Relaxed point defects in CdSiO3 (P-1)

Each is one defect in a periodic cell, named by the atoms that it adds and removes. Nearby atoms may have rearranged, and its site needn't be the most stable one. Unless it was free, the lattice is the bulk crystal's, which may come from another functional.

One O vacancy (Cd18O53Si18), relaxed in r2SCAN:
89
Lattice="-1.1388 7.2178 -6.9532 8.3289 0.1315 -6.9501 11.1716 -6.6573 -20.8533" pbc="T T T"
O 15.569 0.968 -31.011
Si 17.19 -2.103 -29.639
O 16.685 -0.618 -29.197
O 16.63 -3.049 -28.412
Si 14.332 2.568 -28.092
Si 13.515 -1.444 -27.498
O 12.292 -0.343 -27.266
O 15.747 -4.607 -26.547
O 14.227 2.37 -26.492
O 14.707 -1.205 -26.441
O 11.239 1.831 -26.434
Cd 17.643 -6.088 -26.113
O 9.911 -0.401 -25.994
Si 11.373 0.26 -26.04
O 12.24 0.138 -24.677
O 13.05 -3.404 -24.626
Cd 13.254 2.311 -24.456
Cd 14.914 -4.807 -24.388
Cd 13.997 -1.314 -24.208
O 15.849 -2.74 -23.965
O 9.603 1.451 -22.873
O 10.449 -2.183 -22.814
Cd 11.26 -0.006 -22.662
Si 8.151 0.788 -22.72
Cd 12.133 -3.608 -22.554
Cd 10.427 3.46 -22.624
O 12.493 2.114 -22.278
O 14.239 -4.947 -22.14
O 13.108 -1.394 -22.115
O 7.285 1.422 -21.48
Si 12.833 -1.405 -20.526
O 11.515 -0.387 -20.333
O 10.725 4.003 -20.326
O 12.223 -2.929 -20.247
O 10.088 1.658 -19.45
Cd 7.505 0.626 -19.239
Cd 8.493 -2.695 -19.063
Si 10.616 0.149 -19.059
Si 9.924 3.25 -19.068
Si 11.761 -3.945 -19.035
O 10.178 -4.11 -18.914
O 9.244 -0.676 -18.909
Cd 7.538 4.194 -18.832
O 12.528 -3.464 -17.685
O 11.56 0.134 -17.745
O 5.95 4.222 -17.181
O 6.711 0.709 -17.122
O 9.887 -2.297 -15.798
O 9.029 1.295 -15.821
Si 6.615 4.699 -15.772
O 8.211 4.768 -15.832
Si 8.296 -2.374 -15.665
Cd 10.733 -0.154 -15.653
Si 7.564 0.645 -15.743
Cd 9.89 3.283 -15.64
O 7.739 -0.896 -15.294
O 6.64 1.269 -14.534
O 6.011 3.78 -14.545
O 7.776 -3.284 -14.402
Si 5.348 2.283 -14.274
O 5.091 2.226 -12.692
O 4.165 5.724 -12.588
O 5.65 -1.161 -12.536
Cd 7.025 0.661 -12.252
Cd 6.225 4.347 -12.193
Si 10.192 -0.086 -12.093
O 8.744 -0.774 -11.999
O 7.843 2.838 -11.992
O 2.465 3.419 -10.768
Cd 4.333 2.027 -10.557
Cd 5.156 -1.525 -10.39
Cd 3.396 5.509 -10.375
O 6.133 0.635 -10.152
O 5.246 4.122 -10.152
Si 7.002 0.517 -8.791
O 8.474 1.162 -8.811
Cd 0.701 6.8 -8.669
O 7.186 -1.05 -8.432
O 4.298 -1.685 -8.268
O 3.592 1.818 -8.318
O 2.61 5.272 -8.227
O 6.075 1.083 -7.553
Si 4.797 2.114 -7.291
Si 4.108 -1.801 -6.672
O 2.798 -0.828 -6.355
O 1.631 3.753 -6.363
O 1.662 1.33 -5.577
Si 1.104 2.791 -5.13
O 2.742 -0.27 -3.77
